Relaxed crystal structures

Mn3(AsO4)2 (P21/c), relaxed in r2SCAN+U:
{"group": "P2_1/c", "cell": {"a": 9.11, "b": 11.818, "c": 6.437, "beta": 98.64}, "sites": [["Mn", "4e", 0.06, 0.1131, 0.1414], ["Mn", "4e", 0.2687, 0.0798, 0.6696], ["Mn", "4e", 0.3666, 0.6977, 0.6268], ["As", "4e", 0.0874, 0.6365, 0.8917], ["As", "4e", 0.3934, 0.0826, 0.1897], ["O", "4e", 0.0715, 0.2103, 0.606], ["O", "4e", 0.0753, 0.5655, 0.6608], ["O", "4e", 0.1204, 0.5606, 0.1161], ["O", "4e", 0.2312, 0.7258, 0.8792], ["O", "4e", 0.2604, 0.0827, 0.9768], ["O", "4e", 0.2866, 0.1183, 0.372], ["O", "4e", 0.4764, 0.5456, 0.7358], ["O", "4e", 0.4791, 0.6828, 0.3353]]}

Mn2As2O7 (C2/c), relaxed in r2SCAN+U:
{"group": "C2/c", "cell": {"a": 6.777, "b": 8.779, "c": 9.642, "beta": 102.77}, "sites": [["Mn", "8f", 0.0015, 0.3071, 0.0018], ["As", "8f", 0.2293, 0.0036, 0.2029], ["O", "4e", 0, 0.0317, 0.25], ["O", "8f", 0.3936, 0.998, 0.3608], ["O", "8f", 0.2434, 0.1617, 0.1081], ["O", "8f", 0.2241, 0.8441, 0.1068]]}

MnO2 (P-3m1), relaxed in r2SCANh:
{"group": "P-3m1", "cell": {"a": 2.844, "c": 4.7}, "sites": [["Mn", "1a", 0, 0, 0], ["O", "2d", "1/3", "2/3", 0.2003]]}

Mn17O4(AsO6)2(AsO4)4 (P-1), relaxed in r2SCAN+U:
{"group": "P-1", "cell": {"a": 10.982, "b": 6.277, "c": 10.155, "alpha": 89.37, "beta": 68.92, "gamma": 88.81}, "sites": [["Mn", "1e", 0.5, 0.5, 0], ["Mn", "1c", 0, 0.5, 0], ["Mn", "1d", 0.5, 0, 0], ["Mn", "2i", 0.7635, 0.2375, -0.0041], ["Mn", "2i", 0.7565, -0.0032, 0.2536], ["Mn", "2i", 0.2438, 0.5017, 0.2702], ["Mn", "2i", 0.7411, 0.4961, 0.2739], ["Mn", "2i", 0.2444, 1.0019, 0.2725], ["Mn", "2i", 0.4935, 0.7489, 0.2694], ["Mn", "2i", 0.9945, 0.24, 0.2552], ["As", "2i", 0.7472, 0.7427, 0.0002], ["As", "2i", 0.9445, 0.747, 0.4203], ["As", "2i", 0.4438, 0.2465, 0.4215], ["O", "2i", 0.841, 0.7328, 0.1148], ["O", "2i", 0.3568, 0.257, 0.1128], ["O", "2i", 0.6393, 0.9565, 0.1113], ["O", "2i", 0.145, 0.4681, 0.1133], ["O", "2i", 0.6374, 0.5347, 0.111], ["O", "2i", 0.1544, 0.0525, 0.1173], ["O", "2i", 0.864, 0.2644, 0.1423], ["O", "2i", 0.3707, 0.7528, 0.1377], ["O", "2i", 0.6174, 0.7535, 0.3969], ["O", "2i", 0.1157, 0.2534, 0.3981], ["O", "2i", 0.109, 0.7518, 0.3661], ["O", "2i", 0.6077, 0.242, 0.3663], ["O", "2i", 0.8877, 0.9704, 0.3659], ["O", "2i", 0.3866, 0.472, 0.3691], ["O", "2i", 0.8918, 0.5271, 0.3652], ["O", "2i", 0.3871, 0.0293, 0.3672]]}

Mn11As2O16 (C2/m), relaxed in r2SCAN+U:
{"group": "C2/m", "cell": {"a": 10.831, "b": 6.204, "c": 10.741, "beta": 108.5}, "sites": [["Mn", "2d", 0, 0.5, 0.5], ["Mn", "4i", 0.7583, 0, 0.257], ["Mn", "4f", 0.25, 0.25, 0.5], ["Mn", "4e", 0.25, 0.25, 0], ["Mn", "8j", 0.5029, 0.2574, 0.2334], ["As", "4i", 0.2551, 0, 0.2502], ["O", "8j", 0.3623, 0.2091, 0.3597], ["O", "8j", 0.158, 0.2159, 0.1523], ["O", "4i", 0.1475, 0, 0.3578], ["O", "4i", 0.3634, 0, 0.1436], ["O", "4i", 0.3731, 0, 0.6256], ["O", "4i", 0.1288, 0, 0.8689]]}

MnAs2O6 (P63/mcm), relaxed in r2SCAN:
{"group": "P6_3/mcm", "cell": {"a": 4.785, "c": 9.641}, "sites": [["Mn", "2a", 0, 0, 0.25], ["As", "4d", "1/3", "2/3", 0], ["O", "12k", 0.3669, 0, 0.1057]]}

MnAs2O6 (P63/mcm), relaxed in r2SCAN+U:
{"group": "P6_3/mcm", "cell": {"a": 4.8, "c": 19.102}, "sites": [["Mn", "2b", 0, 0, 0], ["Mn", "2a", 0, 0, 0.25], ["As", "8h", "1/3", "2/3", 0.1235], ["O", "12k", 0.369, 0, 0.0702], ["O", "12k", 0.6321, 0, 0.1768]]}
